Relaxed structures from a DFT study of these cases:
- WCl5 adsorbed on a full inhibitor layer of aniline (bound by aniline → C6H6N* + ½ H2; 4.5 per nm²) on bare TiN(100)
- the reaction [C6H6N]* + WCl5 → Cl* + [C6H6N]WCl4 at a full inhibitor layer of aniline (bound by aniline → C6H6N* + ½ H2; 4.5 per nm²) on bare TiN(100)
- the reaction WCl5 → WCl4* + Cl* at a full inhibitor layer of aniline (bound by aniline → C6H6N* + ½ H2; 4.5 per nm²) on bare TiN(100)
- WCl5 adsorbed on a full inhibitor layer of aniline (bound by aniline → C6H6N* + ½ H2; 4.5 per nm²), less one molecule per cell, on bare TiN(100)
- the reaction WCl5 → WCl4* + Cl* at a full inhibitor layer of aniline (bound by aniline → C6H6N* + ½ H2; 4.5 per nm²), less one molecule per cell, on bare TiN(100)

They can include metastable forms and reference structures, such as a clean host or a free molecule. Learned potentials proposed many of the starting structures, and made any amorphous part.

A slab (C42ClH42N87Ti80), relaxed in r2SCAN+rVV10 with the first 80 atoms held:
252
Lattice="13.3585 0 0 0 13.3585 0 0 0 30" pbc="T T F"
N 0 0 6
N 6.679 0 6
Ti 4.676 0.668 6
Ti 11.355 0.668 6
N 2.672 1.336 6
N 9.351 1.336 6
Ti 0.668 2.004 6
Ti 7.347 2.004 6
N 5.343 2.672 6
N 12.023 2.672 6
Ti 3.34 3.34 6
Ti 10.019 3.34 6
N 1.336 4.008 6
N 8.015 4.008 6
Ti 6.011 4.676 6
Ti 12.691 4.676 6
N 4.008 5.343 6
N 10.687 5.343 6
Ti 2.004 6.011 6
Ti 8.683 6.011 6
N 0 6.679 6
N 6.679 6.679 6
Ti 4.676 7.347 6
Ti 11.355 7.347 6
N 2.672 8.015 6
N 9.351 8.015 6
Ti 0.668 8.683 6
Ti 7.347 8.683 6
N 5.343 9.351 6
N 12.023 9.351 6
Ti 3.34 10.019 6
Ti 10.019 10.019 6
N 1.336 10.687 6
N 8.015 10.687 6
Ti 6.011 11.355 6
Ti 12.691 11.355 6
N 4.008 12.023 6
N 10.687 12.023 6
Ti 2.004 12.691 6
Ti 8.683 12.691 6
Ti 0 0 8.112
Ti 6.679 0 8.112
N 4.676 0.668 8.112
N 11.355 0.668 8.112
Ti 2.672 1.336 8.112
Ti 9.351 1.336 8.112
N 0.668 2.004 8.112
N 7.347 2.004 8.112
Ti 5.343 2.672 8.112
Ti 12.023 2.672 8.112
N 3.34 3.34 8.112
N 10.019 3.34 8.112
Ti 1.336 4.008 8.112
Ti 8.015 4.008 8.112
N 6.011 4.676 8.112
N 12.691 4.676 8.112
Ti 4.008 5.343 8.112
Ti 10.687 5.343 8.112
N 2.004 6.011 8.112
N 8.683 6.011 8.112
Ti 0 6.679 8.112
Ti 6.679 6.679 8.112
N 4.676 7.347 8.112
N 11.355 7.347 8.112
Ti 2.672 8.015 8.112
Ti 9.351 8.015 8.112
N 0.668 8.683 8.112
N 7.347 8.683 8.112
Ti 5.343 9.351 8.112
Ti 12.023 9.351 8.112
N 3.34 10.019 8.112
N 10.019 10.019 8.112
Ti 1.336 10.687 8.112
Ti 8.015 10.687 8.112
N 6.011 11.355 8.112
N 12.691 11.355 8.112
Ti 4.008 12.023 8.112
Ti 10.687 12.023 8.112
N 2.004 12.691 8.112
N 8.683 12.691 8.112
Ti 4.698 0.646 10.214
Ti 11.369 0.653 10.226
N 2.68 1.331 10.247
N 9.358 1.331 10.245
Ti 0.668 1.989 10.216
Ti 7.358 2.005 10.226
N 5.342 2.678 10.236
N 12.018 2.678 10.239
Ti 3.318 3.359 10.227
Ti 9.993 3.352 10.221
Ti 6.054 4.694 10.223
Ti 12.731 4.692 10.227
N 4.006 5.345 10.247
N 10.686 5.345 10.243
Ti 1.964 6.012 10.225
Ti 8.644 6.009 10.223
Ti 4.698 7.331 10.226
Ti 11.383 7.332 10.223
N 2.679 8.01 10.242
N 9.358 8.011 10.242
Ti 0.67 8.677 10.232
Ti 7.349 8.683 10.233
N 5.337 9.356 10.245
N 12.018 9.358 10.244
Ti 3.31 10.033 10.232
Ti 9.991 10.034 10.228
Ti 6.052 11.36 10.226
Ti 12.735 11.368 10.232
N 10.688 12.022 10.249
Ti 1.968 12.679 10.225
Ti 8.647 12.687 10.223
N 6.678 0.006 10.253
N 13.355 0.002 10.255
N 1.338 4 10.268
N 8.019 4.006 10.251
N -0.001 6.683 10.255
N 6.678 6.689 10.259
N 1.338 10.679 10.257
N 8.018 10.681 10.254
N 4.008 12.019 10.256
Ti 2.68 1.347 12.236
Ti 5.352 2.664 12.215
Ti 12.033 2.66 12.219
Ti 3.998 5.341 12.243
Ti 10.691 5.35 12.237
Ti 2.66 8.015 12.237
Ti 9.34 8.022 12.232
Ti 5.353 9.347 12.231
Ti 12.031 9.336 12.228
Ti 10.684 12.03 12.241
N 4.652 0.674 12.295
N 11.331 0.67 12.333
Ti 9.337 1.35 12.259
N 0.669 1.989 12.278
N 7.352 2.012 12.305
N 3.364 3.332 12.34
N 10.043 3.343 12.321
N 6.006 4.681 12.323
N 12.686 4.673 12.329
N 2.014 6.007 12.343
N 8.696 6.019 12.332
N 4.652 7.349 12.337
N 11.331 7.349 12.332
N 0.668 8.674 12.328
N 7.351 8.684 12.339
N 3.355 10.013 12.346
N 10.039 10.017 12.344
N 6.002 11.354 12.334
N 12.684 11.364 12.339
Ti 4.005 12.025 12.262
N 2.021 12.693 12.331
N 8.689 12.701 12.329
Ti 1.347 3.999 12.445
Ti 13.347 0.008 12.516
Ti 8.045 4.018 12.508
Ti 6.649 6.673 12.522
Ti 1.356 10.679 12.538
Ti 8.04 10.684 12.529
Ti 6.668 13.344 12.481
Ti 13.334 6.661 12.563
N 6.467 0.19 14.43
H 9.897 2.015 14.357
H 4.756 4.805 14.417
H 11.415 4.766 14.443
H 3.01 8.581 14.447
N 13.327 0.274 14.48
N 8.041 3.942 14.472
N 6.61 6.774 14.504
N 13.248 6.767 14.505
H 9.648 8.626 14.469
N 1.296 10.644 14.494
N 8.033 10.771 14.492
H 11.87 11.388 14.636
H 0.496 1.113 14.725
H 6.924 1.051 14.726
Cl 1.32 3.666 14.784
H 0.857 11.498 14.833
H 7.601 11.651 14.788
H 7.542 4.726 14.884
H 0.586 7.427 14.854
H 7.293 7.447 14.852
C 9.143 1.882 15.136
H 5.484 11.212 15.171
C 5.303 13.355 15.153
H 4.848 2.095 15.359
C 8.218 2.924 15.37
C 4.932 5.239 15.399
C 11.596 5.211 15.42
C 2.504 8.74 15.4
C 9.198 8.853 15.434
C 1.62 9.825 15.542
C 4.875 12.058 15.474
C 4.524 1.083 15.595
C 5.909 6.242 15.559
C 12.563 6.222 15.563
C 8.382 9.997 15.563
C 11.908 11.968 15.555
C 12.658 13.162 15.585
H 9.986 0.039 15.816
C 9.267 0.819 16.022
H 3.491 3.959 16.31
H 3.604 7.173 16.341
C 3.779 11.869 16.305
C 3.39 0.876 16.367
H 10.233 3.876 16.383
H 10.214 7.236 16.392
C 4.255 4.706 16.488
C 10.954 4.67 16.524
C 2.913 7.988 16.492
C 9.577 8.099 16.534
C 7.479 2.874 16.57
H 3.537 10.867 16.628
H 2.799 1.728 16.685
H 10.772 10.532 16.661
C 11.308 11.471 16.705
C 3.02 12.946 16.743
C 12.734 0.493 16.814
H 13.283 1.43 16.848
H 6.783 3.677 16.788
C 1.141 10.091 16.845
C 6.173 6.671 16.879
C 12.834 6.669 16.871
C 7.956 10.331 16.868
H 6.916 7.444 17.034
H 0.208 7.454 17.006
H 0.462 10.922 16.989
H 7.326 11.206 16.997
C 8.493 0.764 17.172
C 7.614 1.81 17.446
H 2.155 12.785 17.375
C 4.539 5.134 17.778
C 11.244 5.118 17.807
C 2.46 8.292 17.77
C 9.159 8.457 17.811
C 1.569 9.352 17.932
C 11.41 12.155 17.91
H 8.598 13.289 17.855
C 12.119 13.356 17.949
C 5.509 6.12 17.959
C 12.192 6.126 17.968
C 8.344 9.579 17.963
H 7.015 1.794 18.349
H 4.011 4.712 18.624
H 2.795 7.707 18.617
H 10.741 4.683 18.662
H 9.463 7.867 18.666
H 10.94 11.76 18.802
H 12.191 0.556 18.875
H 1.198 9.606 18.919
H 5.744 6.475 18.957
H 12.434 6.496 18.958
H 8.004 9.871 18.951

A molecule (C6Cl4H6NW, net moment 1 μB), relaxed in r2SCAN+rVV10:
18
C6Cl4H6NW
N 0.027 1.144 -0.83
C -0.199 0.194 0.191
C -0.467 -1.141 -0.102
C -0.713 -2.034 0.93
C -0.701 -1.605 2.252
C -0.452 -0.269 2.541
C -0.205 0.632 1.517
H -0.393 2.042 -0.599
H -0.5 -1.467 -1.133
H -0.926 -3.069 0.696
H -0.895 -2.308 3.053
H -0.446 0.075 3.568
H 0 1.673 1.737
W 0.998 1.183 -2.469
Cl 2.102 -0.79 -2.01
Cl 2.987 2.269 -2.349
Cl -0.176 0.233 -4.144
Cl -0.041 3.238 -2.849

A slab (C42Cl5H42N87Ti80W, net moment 1.6 μB), relaxed in r2SCAN+rVV10 with the first 80 atoms held:
257
Lattice="13.3585 0 0 0 13.3585 0 0 0 30" pbc="T T F"
N 0 0 6
N 6.679 0 6
Ti 4.676 0.668 6
Ti 11.355 0.668 6
N 2.672 1.336 6
N 9.351 1.336 6
Ti 0.668 2.004 6
Ti 7.347 2.004 6
N 5.343 2.672 6
N 12.023 2.672 6
Ti 3.34 3.34 6
Ti 10.019 3.34 6
N 1.336 4.008 6
N 8.015 4.008 6
Ti 6.011 4.676 6
Ti 12.691 4.676 6
N 4.008 5.343 6
N 10.687 5.343 6
Ti 2.004 6.011 6
Ti 8.683 6.011 6
N 0 6.679 6
N 6.679 6.679 6
Ti 4.676 7.347 6
Ti 11.355 7.347 6
N 2.672 8.015 6
N 9.351 8.015 6
Ti 0.668 8.683 6
Ti 7.347 8.683 6
N 5.343 9.351 6
N 12.023 9.351 6
Ti 3.34 10.019 6
Ti 10.019 10.019 6
N 1.336 10.687 6
N 8.015 10.687 6
Ti 6.011 11.355 6
Ti 12.691 11.355 6
N 4.008 12.023 6
N 10.687 12.023 6
Ti 2.004 12.691 6
Ti 8.683 12.691 6
Ti 0 0 8.112
Ti 6.679 0 8.112
N 4.676 0.668 8.112
N 11.355 0.668 8.112
Ti 2.672 1.336 8.112
Ti 9.351 1.336 8.112
N 0.668 2.004 8.112
N 7.347 2.004 8.112
Ti 5.343 2.672 8.112
Ti 12.023 2.672 8.112
N 3.34 3.34 8.112
N 10.019 3.34 8.112
Ti 1.336 4.008 8.112
Ti 8.015 4.008 8.112
N 6.011 4.676 8.112
N 12.691 4.676 8.112
Ti 4.008 5.343 8.112
Ti 10.687 5.343 8.112
N 2.004 6.011 8.112
N 8.683 6.011 8.112
Ti 0 6.679 8.112
Ti 6.679 6.679 8.112
N 4.676 7.347 8.112
N 11.355 7.347 8.112
Ti 2.672 8.015 8.112
Ti 9.351 8.015 8.112
N 0.668 8.683 8.112
N 7.347 8.683 8.112
Ti 5.343 9.351 8.112
Ti 12.023 9.351 8.112
N 3.34 10.019 8.112
N 10.019 10.019 8.112
Ti 1.336 10.687 8.112
Ti 8.015 10.687 8.112
N 6.011 11.355 8.112
N 12.691 11.355 8.112
Ti 4.008 12.023 8.112
Ti 10.687 12.023 8.112
N 2.004 12.691 8.112
N 8.683 12.691 8.112
N 13.353 0.007 10.244
Ti 4.683 0.655 10.228
Ti 11.339 0.667 10.239
N 2.676 1.331 10.25
N 9.351 1.331 10.243
Ti 0.687 2.026 10.213
Ti 7.362 1.987 10.235
N 5.343 2.678 10.242
N 12.019 2.68 10.243
Ti 3.316 3.345 10.224
Ti 9.988 3.355 10.227
Ti 6.058 4.693 10.225
Ti 12.725 4.69 10.223
N 4.011 5.345 10.246
N 10.689 5.343 10.249
Ti 1.968 6.014 10.224
Ti 8.649 6.006 10.225
Ti 4.702 7.337 10.228
Ti 11.385 7.33 10.223
N 2.682 8.009 10.249
N 9.36 8.01 10.243
Ti 0.677 8.674 10.224
Ti 7.349 8.676 10.235
N 5.338 9.36 10.243
N 12.015 9.353 10.239
Ti 3.307 10.031 10.234
Ti 9.981 10.039 10.221
Ti 12.728 11.34 10.215
Ti 6.055 11.366 10.232
N 10.686 12.023 10.246
Ti 1.993 12.685 10.226
Ti 8.644 12.687 10.222
N 6.671 0.005 10.259
N 1.34 4.014 10.251
N 8.017 4 10.257
N 0.001 6.683 10.255
N 6.681 6.686 10.261
N 1.337 10.683 10.251
N 8.015 10.682 10.253
N 4.013 12.02 10.251
Ti 5.349 2.658 12.218
Ti 12.044 2.659 12.228
Ti 4.018 5.353 12.236
Ti 9.35 8.023 12.225
Ti 5.359 9.343 12.225
Ti 12.034 9.358 12.225
Ti 10.689 12.031 12.232
Ti 13.349 13.348 12.241
N 4.641 0.672 12.325
Ti 9.347 1.33 12.281
Ti 2.643 1.353 12.294
N 0.654 1.999 12.281
N 7.338 1.985 12.307
N 3.367 3.345 12.331
N 10.04 3.345 12.312
N 6.017 4.678 12.333
N 12.677 4.678 12.322
Ti 10.698 5.337 12.26
N 2.019 6.021 12.346
N 8.706 6.016 12.332
N 4.663 7.352 12.343
N 11.343 7.365 12.326
Ti 2.662 8.019 12.261
N 0.667 8.668 12.296
N 7.357 8.679 12.338
N 3.351 10.027 12.345
N 10.034 10.019 12.339
N 6.008 11.354 12.332
N 12.674 11.366 12.346
Ti 3.987 12.03 12.255
N 1.999 12.691 12.332
N 8.688 12.697 12.325
N 11.361 0.668 12.383
Ti 1.381 4.041 12.478
Ti 8.037 3.998 12.505
Ti 6.668 6.669 12.536
Ti 13.325 6.695 12.537
Ti 1.34 10.681 12.504
Ti 6.648 13.344 12.534
Ti 8.053 10.683 12.564
H 10.045 2.005 14.175
H 3.228 8.84 14.341
N 1.318 3.874 14.448
H 4.869 4.768 14.419
H 10.603 6.276 14.354
N 6.437 0.093 14.489
N 8.019 3.772 14.462
N 13.265 6.662 14.503
N 6.68 6.759 14.519
N 1.134 10.501 14.452
N 8.071 10.754 14.504
H 3.122 1.924 14.624
H 10.003 8.878 14.649
H 5.321 11.025 14.736
H 6.932 0.918 14.826
H 0.661 4.551 14.826
H 0.419 11.123 14.818
H 7.538 11.59 14.763
C 2.106 1.634 14.901
H 7.416 4.442 14.931
H 0.788 6.955 14.924
H 7.331 7.466 14.86
C 9.318 1.767 14.952
C 1.116 2.639 15.005
C 11.092 5.804 15.207
C 2.562 8.679 15.189
C 8.378 2.762 15.314
H 2.626 12.946 15.283
C 1.853 0.341 15.351
C 5.088 5.138 15.416
C 12.456 6.063 15.443
C 1.493 9.577 15.394
C 5.506 13.056 15.438
C 4.984 11.748 15.473
H 10.284 13.279 15.469
C 13.245 2.302 15.601
C 6.053 6.154 15.583
C 9.538 9.136 15.6
C 8.533 10.121 15.638
H 12.485 3.069 15.722
C 9.564 0.672 15.78
C 0.625 0.022 15.918
H 9.242 5.099 15.991
H 3.798 7.142 16.015
C 13.014 1.017 16.058
C 10.299 5.206 16.18
C 2.951 7.79 16.187
H 3.687 3.801 16.324
H 5.455 1.608 16.422
H 0.466 12.404 16.357
C 5.1 0.585 16.454
C 4.445 4.558 16.501
C 4.186 11.332 16.538
H 12.079 0.798 16.558
C 7.811 2.664 16.602
C 0.817 9.508 16.63
H 3.85 10.304 16.577
C 12.979 5.663 16.692
H 10.823 7.84 16.722
C 10.021 8.565 16.772
H 13.34 10.174 16.818
H 7.129 3.444 16.931
H 0.668 5.85 16.896
C 6.362 6.532 16.909
C 8.012 10.473 16.901
H 7.231 11.224 16.949
C 8.932 0.557 17.006
H 7.107 7.307 17.072
C 8.092 1.589 17.425
C 10.838 4.791 17.388
C 2.291 7.762 17.407
C 4.289 0.166 17.493
C 12.189 5.03 17.636
C 1.219 8.629 17.618
C 3.838 12.207 17.556
H 9.139 13.074 17.652
C 4.758 4.952 17.797
C 5.725 5.94 17.986
C 9.497 8.926 18.007
H 10.222 4.296 18.128
C 8.483 9.881 18.059
H 2.616 7.081 18.184
H 3.997 0.872 18.262
Cl 11.666 11.881 18.266
H 7.637 1.542 18.407
H 3.211 11.879 18.376
H 4.258 4.5 18.644
H 12.63 4.705 18.571
H 0.693 8.63 18.565
H 9.883 8.48 18.914
H 5.981 6.26 18.989
H 8.063 10.176 19.014
Cl 1.163 1.173 19.248
Cl 11.309 1.572 19.357
W 12.806 13.156 19.776
Cl 0.974 11.38 20.024
Cl 12.171 13.025 21.913

A slab (C42Cl5H42N87Ti80W, net moment 1.7 μB), relaxed in r2SCAN+rVV10 with the first 80 atoms held:
257
Lattice="13.3585 0 0 0 13.3585 0 0 0 30" pbc="T T F"
N 0 0 6
N 6.679 0 6
Ti 4.676 0.668 6
Ti 11.355 0.668 6
N 2.672 1.336 6
N 9.351 1.336 6
Ti 0.668 2.004 6
Ti 7.347 2.004 6
N 5.343 2.672 6
N 12.023 2.672 6
Ti 3.34 3.34 6
Ti 10.019 3.34 6
N 1.336 4.008 6
N 8.015 4.008 6
Ti 6.011 4.676 6
Ti 12.691 4.676 6
N 4.008 5.343 6
N 10.687 5.343 6
Ti 2.004 6.011 6
Ti 8.683 6.011 6
N 0 6.679 6
N 6.679 6.679 6
Ti 4.676 7.347 6
Ti 11.355 7.347 6
N 2.672 8.015 6
N 9.351 8.015 6
Ti 0.668 8.683 6
Ti 7.347 8.683 6
N 5.343 9.351 6
N 12.023 9.351 6
Ti 3.34 10.019 6
Ti 10.019 10.019 6
N 1.336 10.687 6
N 8.015 10.687 6
Ti 6.011 11.355 6
Ti 12.691 11.355 6
N 4.008 12.023 6
N 10.687 12.023 6
Ti 2.004 12.691 6
Ti 8.683 12.691 6
Ti 0 0 8.112
Ti 6.679 0 8.112
N 4.676 0.668 8.112
N 11.355 0.668 8.112
Ti 2.672 1.336 8.112
Ti 9.351 1.336 8.112
N 0.668 2.004 8.112
N 7.347 2.004 8.112
Ti 5.343 2.672 8.112
Ti 12.023 2.672 8.112
N 3.34 3.34 8.112
N 10.019 3.34 8.112
Ti 1.336 4.008 8.112
Ti 8.015 4.008 8.112
N 6.011 4.676 8.112
N 12.691 4.676 8.112
Ti 4.008 5.343 8.112
Ti 10.687 5.343 8.112
N 2.004 6.011 8.112
N 8.683 6.011 8.112
Ti 0 6.679 8.112
Ti 6.679 6.679 8.112
N 4.676 7.347 8.112
N 11.355 7.347 8.112
Ti 2.672 8.015 8.112
Ti 9.351 8.015 8.112
N 0.668 8.683 8.112
N 7.347 8.683 8.112
Ti 5.343 9.351 8.112
Ti 12.023 9.351 8.112
N 3.34 10.019 8.112
N 10.019 10.019 8.112
Ti 1.336 10.687 8.112
Ti 8.015 10.687 8.112
N 6.011 11.355 8.112
N 12.691 11.355 8.112
Ti 4.008 12.023 8.112
Ti 10.687 12.023 8.112
N 2.004 12.691 8.112
N 8.683 12.691 8.112
N 13.352 0.004 10.25
Ti 4.685 0.652 10.225
Ti 11.357 0.669 10.25
N 2.675 1.332 10.248
N 9.354 1.33 10.243
Ti 0.673 2.014 10.216
Ti 7.361 1.992 10.23
N 5.343 2.677 10.24
Ti 3.319 3.344 10.223
Ti 9.999 3.351 10.237
N 1.342 4.014 10.246
Ti 6.057 4.696 10.222
Ti 12.721 4.681 10.237
N 4.012 5.345 10.243
Ti 1.969 6.022 10.221
Ti 8.652 6.003 10.228
Ti 4.702 7.337 10.226
Ti 11.382 7.327 10.221
N 2.681 8.013 10.245
N 9.358 8.009 10.243
Ti 0.674 8.675 10.221
Ti 7.349 8.677 10.235
N 5.338 9.359 10.24
N 12.014 9.355 10.239
Ti 3.305 10.031 10.235
Ti 9.98 10.035 10.221
Ti 6.055 11.364 10.229
Ti 12.73 11.352 10.227
N 10.686 12.024 10.249
Ti 1.979 12.69 10.235
Ti 8.645 12.686 10.224
N 6.672 0.005 10.257
N 12.02 2.678 10.254
N 8.021 3.999 10.257
N 10.689 5.34 10.252
N -0.001 6.681 10.253
N 6.682 6.686 10.26
N 1.335 10.683 10.253
N 8.015 10.681 10.252
N 4.009 12.02 10.252
Ti 5.344 2.66 12.216
Ti 4.021 5.351 12.233
Ti 9.347 8.025 12.227
Ti 5.358 9.341 12.222
Ti 12.031 9.358 12.224
Ti 10.685 12.025 12.237
N 4.637 0.674 12.314
Ti 9.34 1.333 12.275
Ti 2.643 1.363 12.291
N 0.662 1.998 12.253
N 7.338 1.989 12.302
Ti 12.062 2.651 12.276
N 3.37 3.343 12.327
N 10.041 3.34 12.328
N 6.014 4.68 12.33
N 12.689 4.68 12.34
Ti 10.699 5.332 12.268
N 2.018 6.03 12.332
N 8.704 6.014 12.335
N 4.664 7.353 12.341
N 11.339 7.364 12.319
Ti 2.662 8.013 12.26
N 0.665 8.665 12.29
N 7.354 8.677 12.338
N 3.351 10.027 12.342
N 10.029 10.017 12.343
N 6.005 11.353 12.322
Ti 3.986 12.03 12.257
N 2.009 12.679 12.323
N 8.683 12.695 12.331
Ti 13.351 13.338 12.318
N 11.345 0.662 12.369
Ti 1.398 4.066 12.419
N 12.673 11.356 12.359
Ti 8.03 3.999 12.503
Ti 6.665 6.668 12.541
Ti 13.318 6.703 12.531
Ti 1.337 10.672 12.503
Ti 6.648 13.344 12.511
Ti 8.044 10.684 12.569
H 9.902 1.94 14.22
H 10.575 6.304 14.34
H 3.274 8.838 14.304
H 4.807 4.79 14.438
N 6.39 0.104 14.466
N 7.977 3.792 14.462
N 1.503 4.1 14.484
N 6.676 6.743 14.522
N 13.234 6.721 14.502
N 1.133 10.448 14.458
N 8.004 10.747 14.505
H 0.818 4.814 14.722
H 9.957 8.911 14.691
H 5.218 11.073 14.724
H 6.884 0.925 14.81
C 1.972 1.779 14.849
C 1.056 2.871 14.828
H 0.357 10.978 14.838
H 7.474 11.586 14.762
C 1.513 0.474 14.945
H 3.035 1.999 14.903
H 7.397 4.497 14.909
H 0.733 7.061 14.936
H 7.339 7.438 14.864
C 0.135 0.212 14.971
C 9.156 1.735 14.99
H 2.215 13.01 15.015
C 12.608 1.291 15.133
C 13.039 2.597 15.07
C 2.614 8.645 15.149
H 12.349 3.421 15.234
C 11.068 5.829 15.188
H 13.114 12.585 15.202
H 11.573 1.081 15.35
C 8.264 2.778 15.331
C 5.377 13.132 15.346
C 5.077 5.132 15.433
C 12.425 6.109 15.437
C 1.522 9.509 15.374
C 4.821 11.838 15.385
H 9.973 13.172 15.526
C 6.066 6.126 15.591
C 9.412 9.093 15.617
C 8.391 10.06 15.637
C 9.308 0.621 15.81
H 9.228 5.071 15.945
H 3.906 7.147 15.955
C 10.281 5.197 16.144
C 3.039 7.762 16.138
C 4.908 0.711 16.287
H 5.302 1.721 16.254
H 3.652 3.836 16.353
C 3.929 11.484 16.396
C 4.443 4.558 16.526
H 3.583 10.462 16.461
C 7.672 2.717 16.61
C 0.856 9.407 16.614
C 12.945 5.706 16.685
H 10.663 7.79 16.766
C 9.834 8.483 16.793
H 0.012 10.06 16.812
H 7.034 3.535 16.929
H 0.63 5.908 16.898
C 6.415 6.478 16.913
C 7.78 10.345 16.874
H 6.985 11.083 16.905
C 8.642 0.538 17.022
H 7.177 7.236 17.069
Cl 11.456 11.724 17.24
C 3.994 0.356 17.263
C 3.511 12.41 17.34
C 7.865 1.62 17.433
C 10.819 4.777 17.351
C 2.39 7.697 17.361
C 12.162 5.044 17.613
C 1.291 8.529 17.586
H 8.772 13.026 17.651
C 4.796 4.925 17.819
H 3.659 1.102 17.976
C 5.791 5.887 17.998
C 9.225 8.781 18.005
C 8.188 9.71 18.033
H 10.202 4.265 18.078
H 2.741 7.018 18.127
H 2.816 12.122 18.119
Cl 12.041 1.424 18.315
H 7.381 1.596 18.403
H 0.767 8.497 18.535
H 12.603 4.727 18.551
H 4.302 4.478 18.672
H 9.569 8.31 18.917
H 6.08 6.187 18.998
H 7.703 9.955 18.971
W 11.927 12.786 19.362
Cl 0.404 11.478 19.529
Cl 9.94 12.044 20.121
Cl 12.404 0.433 21.402
